Relaxed structures from a DFT study of interstitial Na at the coherent twin boundary on (111) in C (Fd-3m)

They can include metastable forms and reference structures, such as a clean host or a free molecule. Learned potentials proposed many of the starting structures, and made any amorphous part.

A guest at one site (C432Na, charge +1), relaxed in r2SCAN:
433
Lattice="7.5515 -4.3599 0 0 8.7197 0 0 0 37.0507" pbc="T T T"
C 3.776 -2.18 1.495
C 6.293 -2.18 1.495
C 0 0 1.495
C 2.518 0 1.495
C 5.035 0 1.495
C 1.259 2.18 1.495
C 3.776 2.18 1.495
C 6.293 2.18 1.495
C 0 4.36 1.495
C 2.518 4.36 1.495
C 5.035 4.36 1.495
C 1.259 6.54 1.495
C 5.035 -2.907 2.007
C 1.259 -0.727 2.007
C 3.776 -0.727 2.007
C 6.293 -0.727 2.007
C 0.001 1.453 2.007
C 2.518 1.453 2.007
C 5.035 1.453 2.007
C 1.259 3.633 2.007
C 3.776 3.633 2.007
C 6.293 3.633 2.007
C 0 5.813 2.007
C 2.518 5.813 2.007
C 5.035 -2.907 3.545
C 1.259 -0.727 3.546
C 3.776 -0.727 3.546
C 6.293 -0.727 3.545
C 0.001 1.453 3.546
C 2.518 1.453 3.546
C 5.035 1.453 3.546
C 1.259 3.633 3.546
C 3.776 3.633 3.546
C 6.293 3.633 3.545
C 0 5.813 3.545
C 2.518 5.813 3.545
C 6.293 -3.633 4.057
C 2.518 -1.453 4.058
C 5.035 -1.453 4.057
C 1.259 0.727 4.058
C 3.776 0.727 4.058
C 6.293 0.726 4.057
C 0.001 2.906 4.058
C 2.518 2.906 4.058
C 5.034 2.906 4.058
C 1.259 5.086 4.057
C 3.776 5.086 4.057
C 0 7.266 4.057
C 6.293 -3.633 5.595
C 2.518 -1.453 5.596
C 5.035 -1.454 5.595
C 1.259 0.726 5.597
C 3.776 0.726 5.597
C 6.294 0.726 5.595
C 0.001 2.906 5.596
C 2.518 2.907 5.597
C 5.035 2.906 5.596
C 1.259 5.087 5.595
C 3.776 5.087 5.595
C 0 7.266 5.595
C 3.777 -2.18 6.107
C 6.293 -2.181 6.107
C 2.518 0 6.11
C 5.036 -0.001 6.107
C 1.259 2.18 6.11
C 3.776 2.18 6.11
C 6.294 2.179 6.107
C 0.001 4.36 6.107
C 2.518 4.361 6.107
C 5.035 4.36 6.107
C 1.258 6.54 6.107
C -0.001 8.719 6.107
C 3.777 -2.18 7.644
C 6.293 -2.181 7.644
C 2.518 -0.001 7.649
C 5.038 -0.002 7.644
C 1.258 2.18 7.649
C 3.777 2.18 7.649
C 6.294 2.179 7.644
C 0.001 4.361 7.644
C 2.518 4.363 7.644
C 5.034 4.361 7.644
C 7.549 4.358 7.644
C 1.258 6.54 7.644
C 5.035 -2.907 8.163
C 7.548 -2.909 8.16
C 3.781 -0.729 8.16
C 6.298 -0.729 8.16
C 2.518 1.453 8.167
C 5.039 1.451 8.16
C 1.259 3.638 8.16
C 3.776 3.638 8.16
C 6.289 3.63 8.16
C 0 5.813 8.163
C 2.518 5.818 8.16
C 1.255 7.99 8.16
C 5.035 -2.907 9.73
C 7.54 -2.911 9.72
C 3.786 -0.735 9.72
C 6.301 -0.731 9.722
C 5.046 1.449 9.72
C 2.518 1.453 9.737
C 1.257 3.645 9.72
C 3.778 3.645 9.72
C 6.286 3.629 9.722
C 0 5.813 9.73
C 2.518 5.822 9.722
C 1.25 7.985 9.72
C 3.78 -2.181 10.249
C 6.29 -2.183 10.249
C 2.518 -0.021 10.226
C 5.053 -0.011 10.233
C 1.241 2.19 10.226
C 3.794 2.19 10.226
C 6.296 2.177 10.249
C 7.533 4.349 10.233
C 0.001 4.364 10.249
C 2.518 4.381 10.233
C 5.034 4.364 10.249
C 1.255 6.538 10.249
C 2.518 -0.097 11.73
C 1.175 2.228 11.73
C 3.86 2.228 11.73
C 3.787 -2.182 11.8
C 6.286 -2.188 11.8
C 5.102 -0.039 11.774
C 6.301 2.171 11.8
C 7.485 4.321 11.774
C 0.004 4.37 11.8
C 2.518 4.437 11.774
C 5.031 4.37 11.8
C 1.248 6.537 11.8
C 5.048 -1.471 12.32
C 7.528 -1.44 12.314
C 1.112 0.642 12.255
C 3.923 0.642 12.255
C 6.315 0.724 12.32
C 5.059 2.92 12.314
C 7.539 2.889 12.32
C 2.518 3.076 12.255
C 1.251 5.106 12.32
C 3.785 5.106 12.32
C 6.272 5.084 12.32
C 2.518 7.239 12.314
Na 2.518 1.453 12.859
C 5.048 -1.465 13.879
C 2.518 -1.448 13.877
C 6.311 0.721 13.879
C 0.006 2.903 13.877
C 5.03 2.903 13.877
C 7.538 2.894 13.879
C 1.255 5.104 13.879
C 3.78 5.104 13.879
C 6.276 5.08 13.879
C 1.168 0.674 13.958
C 3.867 0.674 13.958
C 2.518 3.011 13.958
C 5.035 -2.907 14.397
C 7.521 -2.912 14.418
C 3.796 -0.751 14.418
C 6.301 -0.731 14.397
C 5.065 1.447 14.418
C 6.285 3.628 14.397
C 1.249 3.662 14.418
C 3.787 3.662 14.418
C 0 5.813 14.397
C 2.518 5.822 14.397
C 1.239 7.969 14.418
C 2.518 1.453 14.589
C 5.035 -2.907 15.949
C 6.296 -0.728 15.948
C 6.291 3.632 15.948
C 0 5.813 15.949
C 2.518 5.816 15.948
C 7.54 -2.906 15.962
C 3.781 -0.737 15.962
C 2.518 1.453 16.035
C 5.046 1.454 15.962
C 1.252 3.642 15.962
C 3.783 3.642 15.962
C 1.254 7.982 15.962
C 6.289 -2.179 16.47
C 2.518 -0.015 16.49
C 5.039 -0.003 16.469
C 7.549 0.003 16.47
C 1.246 2.187 16.49
C 3.789 2.187 16.49
C 6.298 2.181 16.47
C 2.518 4.365 16.469
C 5.038 4.363 16.47
C 7.547 4.357 16.469
C 1.258 6.535 16.47
C 3.777 6.535 16.47
C 6.291 -2.179 18.011
C 2.518 -0.009 18.021
C 5.037 -0.001 18.01
C 7.549 0.002 18.011
C 1.252 2.184 18.021
C 3.784 2.184 18.021
C 6.296 2.181 18.011
C 2.518 4.362 18.01
C 5.037 4.361 18.011
C 7.55 4.358 18.01
C 1.259 6.537 18.011
C 3.776 6.537 18.011
C 6.293 -3.633 18.524
C 5.034 -1.454 18.524
C 7.548 -1.451 18.528
C 1.257 0.725 18.526
C 3.778 0.725 18.526
C 6.294 0.727 18.524
C 2.518 2.909 18.526
C 5.039 2.909 18.528
C 1.258 5.086 18.524
C 3.777 5.086 18.524
C 0.001 7.266 18.524
C 2.518 7.261 18.528
C 6.294 -3.633 20.063
C 5.034 -1.454 20.063
C 7.55 -1.452 20.065
C 1.258 0.726 20.064
C 3.777 0.726 20.064
C 6.293 0.727 20.063
C 2.518 2.907 20.064
C 5.037 2.908 20.065
C 1.259 5.086 20.063
C 3.776 5.086 20.063
C 0.001 7.266 20.063
C 2.518 7.264 20.065
C 5.035 -2.907 20.575
C 1.259 -0.728 20.576
C 3.776 -0.728 20.576
C 6.292 -0.726 20.576
C 0 1.453 20.576
C 2.518 1.453 20.575
C 5.035 1.453 20.576
C 1.258 3.633 20.576
C 3.777 3.633 20.576
C 6.294 3.634 20.576
C 0 5.813 20.575
C 2.518 5.812 20.576
C 5.035 -2.907 22.114
C 1.259 -0.727 22.114
C 3.776 -0.727 22.114
C 6.293 -0.726 22.114
C 0 1.453 22.114
C 2.518 1.453 22.114
C 5.035 1.453 22.114
C 1.259 3.633 22.114
C 3.776 3.633 22.114
C 6.294 3.633 22.114
C 0 5.813 22.114
C 2.518 5.812 22.114
C 3.776 -2.18 22.626
C 6.293 -2.18 22.626
C 0.001 0 22.627
C 2.518 0 22.626
C 5.035 0 22.627
C 1.259 2.18 22.626
C 3.776 2.18 22.626
C 6.294 2.18 22.626
C 0 4.36 22.626
C 2.518 4.359 22.627
C 5.035 4.36 22.626
C 1.259 6.539 22.626
C 3.776 -2.18 24.164
C 6.293 -2.18 24.164
C 0.001 0 24.164
C 2.518 0 24.164
C 5.035 0 24.164
C 1.259 2.18 24.164
C 3.776 2.18 24.164
C 6.293 2.18 24.164
C 0 4.36 24.164
C 2.518 4.36 24.164
C 5.035 4.36 24.164
C 1.259 6.54 24.164
C 6.293 -3.633 24.677
C 2.518 -1.453 24.677
C 5.035 -1.453 24.677
C 1.259 0.726 24.677
C 3.776 0.726 24.677
C 6.293 0.726 24.677
C 0 2.906 24.677
C 2.518 2.906 24.677
C 5.035 2.906 24.677
C 1.259 5.086 24.677
C 3.776 5.086 24.677
C 0 7.266 24.677
C 6.293 -3.633 26.214
C 2.518 -1.453 26.213
C 5.035 -1.453 26.214
C 1.259 0.726 26.214
C 3.776 0.726 26.214
C 6.293 0.726 26.214
C 0 2.906 26.213
C 2.518 2.906 26.214
C 5.035 2.906 26.213
C 1.259 5.086 26.214
C 3.776 5.086 26.214
C 0 7.266 26.214
C 5.035 -2.907 26.729
C 1.259 -0.727 26.729
C 3.776 -0.727 26.729
C 6.293 -0.727 26.729
C 0 1.453 26.729
C 2.518 1.453 26.729
C 5.035 1.453 26.729
C 1.259 3.633 26.729
C 3.776 3.633 26.729
C 6.293 3.633 26.729
C 0 5.813 26.729
C 2.518 5.813 26.729
C 5.035 -2.907 28.292
C 1.259 -0.727 28.292
C 3.776 -0.727 28.292
C 6.293 -0.727 28.292
C 0 1.453 28.292
C 2.518 1.453 28.292
C 5.035 1.453 28.292
C 1.259 3.633 28.292
C 3.776 3.633 28.292
C 6.293 3.633 28.292
C 0 5.813 28.292
C 2.518 5.813 28.292
C 6.293 -3.633 28.807
C 2.518 -1.453 28.807
C 5.035 -1.453 28.807
C 1.259 0.726 28.807
C 3.776 0.726 28.807
C 6.293 0.726 28.807
C 0 2.906 28.807
C 2.518 2.906 28.807
C 5.035 2.906 28.807
C 1.259 5.086 28.807
C 3.776 5.086 28.807
C 0 7.266 28.807
C 6.293 -3.633 30.344
C 2.518 -1.453 30.344
C 5.035 -1.453 30.344
C 1.259 0.726 30.344
C 3.776 0.726 30.344
C 6.293 0.726 30.344
C 0 2.906 30.344
C 2.518 2.906 30.344
C 5.035 2.906 30.344
C 1.259 5.086 30.344
C 3.776 5.086 30.344
C 0 7.266 30.344
C 3.776 -2.18 30.856
C 6.293 -2.18 30.856
C 0 0 30.856
C 2.518 0 30.856
C 5.035 0 30.856
C 1.259 2.18 30.856
C 3.776 2.18 30.856
C 6.293 2.18 30.856
C 0 4.36 30.856
C 2.518 4.36 30.856
C 5.035 4.36 30.856
C 1.259 6.54 30.856
C 3.776 -2.18 32.394
C 6.293 -2.18 32.394
C 0 0 32.394
C 2.518 0 32.394
C 5.035 0 32.394
C 1.259 2.18 32.394
C 3.776 2.18 32.394
C 6.293 2.18 32.394
C 0 4.36 32.394
C 2.518 4.36 32.394
C 5.035 4.36 32.394
C 1.259 6.54 32.394
C 5.035 -2.907 32.907
C 1.259 -0.727 32.907
C 3.776 -0.727 32.907
C 6.293 -0.727 32.907
C 0 1.453 32.907
C 2.518 1.453 32.907
C 5.035 1.453 32.907
C 1.259 3.633 32.907
C 3.776 3.633 32.907
C 6.293 3.633 32.907
C 0 5.813 32.907
C 2.518 5.813 32.907
C 5.035 -2.907 34.445
C 1.259 -0.727 34.445
C 3.776 -0.727 34.445
C 6.293 -0.727 34.445
C 0 1.453 34.445
C 2.518 1.453 34.445
C 5.035 1.453 34.445
C 1.259 3.633 34.445
C 3.776 3.633 34.445
C 6.293 3.633 34.445
C 0 5.813 34.445
C 2.518 5.813 34.445
C 6.293 -3.633 34.957
C 2.518 -1.453 34.957
C 5.035 -1.453 34.957
C 1.259 0.726 34.957
C 3.776 0.726 34.957
C 6.293 0.726 34.957
C 0 2.906 34.957
C 2.518 2.906 34.957
C 5.035 2.906 34.957
C 1.259 5.086 34.957
C 3.776 5.086 34.957
C 0 7.266 34.957
C 6.293 -3.633 36.495
C 2.518 -1.453 36.495
C 5.035 -1.453 36.495
C 1.259 0.726 36.495
C 3.776 0.726 36.495
C 6.293 0.726 36.495
C 0 2.906 36.495
C 2.518 2.906 36.495
C 5.035 2.906 36.495
C 1.259 5.086 36.495
C 3.776 5.086 36.495
C 0 7.266 36.495
C 3.776 -2.18 37.007
C 6.293 -2.18 37.007
C 0 0 37.007
C 2.518 0 37.007
C 5.035 0 37.007
C 1.259 2.18 37.007
C 3.776 2.18 37.007
C 6.293 2.18 37.007
C 0 4.36 37.007
C 2.518 4.36 37.007
C 5.035 4.36 37.007
C 1.259 6.54 37.007

A guest at one site (C432Na, charge +1), relaxed in r2SCAN:
433
Lattice="7.5515 -4.3599 0 0 8.7197 0 0 0 37.0507" pbc="T T T"
C 3.776 -2.18 1.491
C 6.293 -2.18 1.491
C 0 0 1.491
C 2.517 0 1.491
C 5.034 0 1.491
C 1.259 2.18 1.491
C 3.776 2.18 1.491
C 6.293 2.18 1.491
C 0 4.36 1.491
C 2.517 4.36 1.491
C 5.035 4.36 1.491
C 1.259 6.54 1.491
C 5.035 -2.907 2.003
C 1.259 -0.726 2.004
C 3.776 -0.726 2.003
C 6.293 -0.727 2.003
C 0 1.453 2.004
C 2.517 1.453 2.004
C 5.034 1.453 2.003
C 1.259 3.633 2.003
C 3.776 3.633 2.003
C 6.293 3.633 2.003
C 0 5.813 2.003
C 2.517 5.813 2.003
C 5.034 -2.906 3.541
C 1.259 -0.727 3.543
C 3.776 -0.726 3.541
C 6.293 -0.727 3.541
C 0 1.453 3.543
C 2.517 1.453 3.543
C 5.035 1.453 3.541
C 1.259 3.633 3.541
C 3.776 3.633 3.541
C 6.293 3.633 3.541
C 0 5.813 3.541
C 2.517 5.813 3.541
C 6.293 -3.633 4.054
C 2.518 -1.454 4.054
C 5.034 -1.453 4.052
C 1.259 0.727 4.057
C 3.776 0.727 4.054
C 6.293 0.727 4.052
C 0 2.907 4.054
C 2.518 2.907 4.054
C 5.035 2.907 4.052
C 1.259 5.085 4.052
C 3.776 5.087 4.052
C 0 7.266 4.054
C 6.291 -3.633 5.593
C 5.033 -1.452 5.589
C 7.55 -1.452 5.593
C 1.259 0.727 5.598
C 3.778 0.727 5.593
C 6.293 0.727 5.59
C 2.519 2.908 5.593
C 5.036 2.907 5.589
C 1.259 5.085 5.589
C 3.776 5.087 5.59
C 0 7.264 5.593
C 2.518 7.264 5.593
C 6.288 -2.177 6.102
C 2.52 -0.002 6.107
C 5.037 0.001 6.104
C 7.55 0.002 6.104
C 1.259 2.183 6.107
C 3.781 2.183 6.102
C 6.292 2.178 6.104
C 2.519 4.362 6.104
C 5.032 4.36 6.104
C 7.549 4.358 6.107
C 1.259 6.534 6.102
C 3.777 6.538 6.104
C 6.284 -2.175 7.635
C 2.526 -0.005 7.646
C 5.041 -0.001 7.643
C 7.549 0.006 7.643
C 1.259 2.19 7.646
C 3.785 2.185 7.635
C 6.29 2.175 7.643
C 2.52 4.366 7.643
C 5.028 4.359 7.643
C 7.543 4.355 7.646
C 1.259 6.53 7.635
C 3.78 6.535 7.643
C 7.534 -2.896 8.143
C 2.535 1.464 8.143
C 1.259 7.973 8.143
C 3.795 -0.738 8.153
C 6.295 -0.723 8.166
C 5.036 1.45 8.166
C 7.548 1.454 8.166
C 3.774 3.636 8.166
C 6.274 3.622 8.153
C 1.259 3.656 8.153
C 2.521 5.813 8.166
C 5.033 5.81 8.166
C 7.467 -2.858 9.672
C 3.845 -0.766 9.719
C 6.297 -0.716 9.743
C 5.042 1.445 9.743
C 2.602 1.502 9.672
C 7.54 1.451 9.743
C 3.772 3.644 9.743
C 6.224 3.594 9.719
C 1.259 3.713 9.719
C 2.529 5.811 9.743
C 5.027 5.804 9.743
C 1.259 7.896 9.672
C 2.667 -0.086 10.206
C 1.259 2.353 10.206
C 7.402 4.273 10.206
C 6.269 -2.166 10.259
C 5.057 -0.002 10.266
C 7.543 0.021 10.266
C 3.8 2.194 10.259
C 6.28 2.162 10.266
C 2.526 4.38 10.266
C 5.012 4.357 10.266
C 1.259 6.512 10.259
C 3.789 6.522 10.266
Na 1.259 0.727 10.799
C 6.298 -2.183 11.821
C 5.052 -0.006 11.824
C 7.548 0.018 11.824
C 3.771 2.177 11.821
C 6.279 2.168 11.824
C 2.521 4.378 11.824
C 5.017 4.354 11.824
C 1.259 6.546 11.821
C 3.79 6.527 11.824
C 2.608 -0.053 11.901
C 1.259 2.285 11.901
C 7.461 4.307 11.901
C 5.043 -1.458 12.341
C 6.293 0.727 12.342
C 5.026 2.902 12.341
C 1.259 5.096 12.341
C 3.776 5.087 12.342
C 7.541 -1.424 12.362
C 3.807 0.721 12.362
C 2.528 2.936 12.362
C 7.531 2.883 12.362
C 6.262 5.081 12.362
C 2.538 7.243 12.362
C 1.259 0.727 12.531
C 5.037 -1.455 13.893
C 7.545 -1.444 13.907
C 3.788 0.728 13.907
C 6.293 0.727 13.894
C 2.524 2.916 13.907
C 5.032 2.905 13.893
C 7.547 2.896 13.907
C 1.259 5.09 13.893
C 3.776 5.087 13.894
C 6.282 5.088 13.907
C 2.522 7.256 13.907
C 1.259 0.727 13.978
C 5.03 -2.905 14.414
C 7.539 -2.899 14.434
C 3.78 -0.729 14.413
C 6.29 -0.724 14.414
C 2.53 1.461 14.434
C 5.039 1.455 14.414
C 1.259 3.638 14.413
C 3.779 3.636 14.414
C 6.289 3.631 14.413
C -0.001 5.809 14.414
C 2.518 5.809 14.414
C 1.259 7.978 14.434
C 5.032 -2.905 15.956
C 7.544 -2.902 15.965
C 3.778 -0.728 15.955
C 6.291 -0.725 15.956
C 2.525 1.458 15.965
C 5.037 1.455 15.956
C 1.259 3.636 15.955
C 3.778 3.635 15.956
C 6.291 3.632 15.955
C 0 5.81 15.956
C 2.518 5.81 15.956
C 1.259 7.985 15.965
C 3.775 -2.18 16.468
C 6.289 -2.177 16.473
C 2.52 -0.001 16.47
C 5.035 0.001 16.468
C 1.259 2.183 16.47
C 3.78 2.182 16.473
C 6.294 2.179 16.468
C -0.001 4.36 16.468
C 2.518 4.36 16.468
C 5.034 4.361 16.468
C 7.549 4.359 16.47
C 1.259 6.535 16.473
C 3.775 -2.18 18.008
C 6.291 -2.179 18.01
C -0.001 0 18.008
C 2.518 0 18.008
C 5.034 0.001 18.008
C 1.259 2.181 18.008
C 3.778 2.181 18.01
C 6.294 2.18 18.008
C 0 4.36 18.008
C 2.518 4.36 18.008
C 5.035 4.36 18.008
C 1.259 6.537 18.01
C 6.292 -3.633 18.521
C 2.517 -1.454 18.521
C 5.034 -1.453 18.521
C 1.259 0.727 18.519
C 3.777 0.727 18.521
C 6.293 0.727 18.52
C 0 2.907 18.521
C 2.518 2.907 18.521
C 5.036 2.907 18.521
C 1.259 5.085 18.521
C 3.776 5.087 18.52
C 0 7.266 18.521
C 6.293 -3.633 20.059
C 2.517 -1.453 20.059
C 5.034 -1.453 20.059
C 1.259 0.727 20.058
C 3.776 0.727 20.059
C 6.293 0.727 20.059
C 0 2.907 20.059
C 2.518 2.907 20.059
C 5.035 2.907 20.059
C 1.259 5.086 20.059
C 3.776 5.087 20.059
C 0 7.266 20.059
C 5.034 -2.906 20.571
C 1.259 -0.727 20.571
C 3.776 -0.726 20.571
C 6.293 -0.727 20.571
C 0 1.453 20.571
C 2.517 1.453 20.571
C 5.035 1.453 20.571
C 1.259 3.633 20.571
C 3.776 3.633 20.571
C 6.293 3.633 20.571
C 0 5.813 20.571
C 2.517 5.813 20.571
C 5.034 -2.906 22.109
C 1.259 -0.727 22.109
C 3.776 -0.727 22.109
C 6.293 -0.727 22.109
C 0 1.453 22.109
C 2.517 1.453 22.109
C 5.035 1.453 22.109
C 1.259 3.633 22.109
C 3.776 3.633 22.109
C 6.293 3.633 22.109
C 0 5.813 22.109
C 2.517 5.813 22.109
C 3.776 -2.18 22.622
C 6.293 -2.18 22.621
C 0 0 22.622
C 2.517 0 22.622
C 5.035 0 22.622
C 1.259 2.18 22.622
C 3.776 2.18 22.621
C 6.293 2.18 22.622
C 0 4.36 22.622
C 2.517 4.36 22.622
C 5.035 4.36 22.622
C 1.259 6.54 22.621
C 3.776 -2.18 24.16
C 6.293 -2.18 24.16
C 0 0 24.16
C 2.517 0 24.16
C 5.035 0 24.16
C 1.259 2.18 24.16
C 3.776 2.18 24.16
C 6.293 2.18 24.16
C 0 4.36 24.16
C 2.517 4.36 24.16
C 5.035 4.36 24.16
C 1.259 6.54 24.16
C 6.293 -3.633 24.672
C 2.517 -1.453 24.672
C 5.035 -1.453 24.672
C 1.259 0.727 24.672
C 3.776 0.727 24.672
C 6.293 0.727 24.672
C 0 2.907 24.672
C 2.517 2.907 24.672
C 5.035 2.907 24.672
C 1.259 5.087 24.672
C 3.776 5.087 24.672
C 0 7.266 24.672
C 6.293 -3.633 26.209
C 2.517 -1.453 26.209
C 5.035 -1.453 26.209
C 1.259 0.727 26.209
C 3.776 0.727 26.209
C 6.293 0.727 26.209
C 0 2.907 26.209
C 2.517 2.907 26.209
C 5.035 2.907 26.209
C 1.259 5.087 26.209
C 3.776 5.087 26.209
C 0 7.266 26.209
C 5.035 -2.907 26.725
C 1.259 -0.727 26.725
C 3.776 -0.727 26.725
C 6.293 -0.727 26.725
C 0 1.453 26.725
C 2.517 1.453 26.725
C 5.035 1.453 26.725
C 1.259 3.633 26.725
C 3.776 3.633 26.725
C 6.293 3.633 26.725
C 0 5.813 26.725
C 2.517 5.813 26.725
C 5.035 -2.907 28.287
C 1.259 -0.727 28.287
C 3.776 -0.727 28.287
C 6.293 -0.727 28.287
C 0 1.453 28.287
C 2.517 1.453 28.287
C 5.035 1.453 28.287
C 1.259 3.633 28.287
C 3.776 3.633 28.287
C 6.293 3.633 28.287
C 0 5.813 28.287
C 2.517 5.813 28.287
C 6.293 -3.633 28.803
C 2.517 -1.453 28.803
C 5.035 -1.453 28.803
C 1.259 0.727 28.803
C 3.776 0.727 28.803
C 6.293 0.727 28.803
C 0 2.907 28.803
C 2.517 2.907 28.803
C 5.035 2.907 28.803
C 1.259 5.087 28.803
C 3.776 5.087 28.803
C 0 7.266 28.803
C 6.293 -3.633 30.34
C 2.517 -1.453 30.34
C 5.035 -1.453 30.34
C 1.259 0.727 30.34
C 3.776 0.727 30.34
C 6.293 0.727 30.34
C 0 2.907 30.34
C 2.517 2.907 30.34
C 5.035 2.907 30.34
C 1.259 5.087 30.34
C 3.776 5.087 30.34
C 0 7.266 30.34
C 3.776 -2.18 30.852
C 6.293 -2.18 30.852
C 0 0 30.852
C 2.517 0 30.852
C 5.035 0 30.852
C 1.259 2.18 30.852
C 3.776 2.18 30.852
C 6.293 2.18 30.852
C 0 4.36 30.852
C 2.517 4.36 30.852
C 5.035 4.36 30.852
C 1.259 6.54 30.852
C 3.776 -2.18 32.39
C 6.293 -2.18 32.39
C 0 0 32.39
C 2.517 0 32.39
C 5.035 0 32.39
C 1.259 2.18 32.39
C 3.776 2.18 32.39
C 6.293 2.18 32.39
C 0 4.36 32.39
C 2.517 4.36 32.39
C 5.035 4.36 32.39
C 1.259 6.54 32.39
C 5.035 -2.907 32.902
C 1.259 -0.727 32.902
C 3.776 -0.727 32.902
C 6.293 -0.727 32.902
C 0 1.453 32.902
C 2.517 1.453 32.902
C 5.035 1.453 32.902
C 1.259 3.633 32.902
C 3.776 3.633 32.902
C 6.293 3.633 32.902
C 0 5.813 32.902
C 2.517 5.813 32.902
C 5.035 -2.907 34.441
C 1.259 -0.727 34.441
C 3.776 -0.727 34.441
C 6.293 -0.727 34.441
C 0 1.453 34.441
C 2.517 1.453 34.441
C 5.035 1.453 34.441
C 1.259 3.633 34.441
C 3.776 3.633 34.441
C 6.293 3.633 34.441
C 0 5.813 34.441
C 2.517 5.813 34.441
C 6.293 -3.633 34.953
C 2.517 -1.453 34.953
C 5.035 -1.453 34.953
C 1.259 0.727 34.953
C 3.776 0.727 34.953
C 6.293 0.727 34.953
C 0 2.907 34.953
C 2.517 2.907 34.953
C 5.035 2.907 34.953
C 1.259 5.087 34.953
C 3.776 5.087 34.953
C 0 7.266 34.953
C 6.293 -3.633 36.491
C 2.517 -1.453 36.491
C 5.035 -1.453 36.491
C 1.259 0.727 36.491
C 3.776 0.727 36.491
C 6.293 0.727 36.491
C 0 2.907 36.491
C 2.517 2.907 36.491
C 5.034 2.907 36.491
C 1.259 5.087 36.491
C 3.776 5.087 36.491
C 0 7.267 36.491
C 3.776 -2.18 37.003
C 6.293 -2.18 37.003
C 0 0 37.003
C 2.517 0 37.003
C 5.035 0 37.003
C 1.259 2.18 37.003
C 3.776 2.18 37.003
C 6.293 2.18 37.003
C 0 4.36 37.003
C 2.517 4.36 37.003
C 5.035 4.36 37.003
C 1.259 6.54 37.003
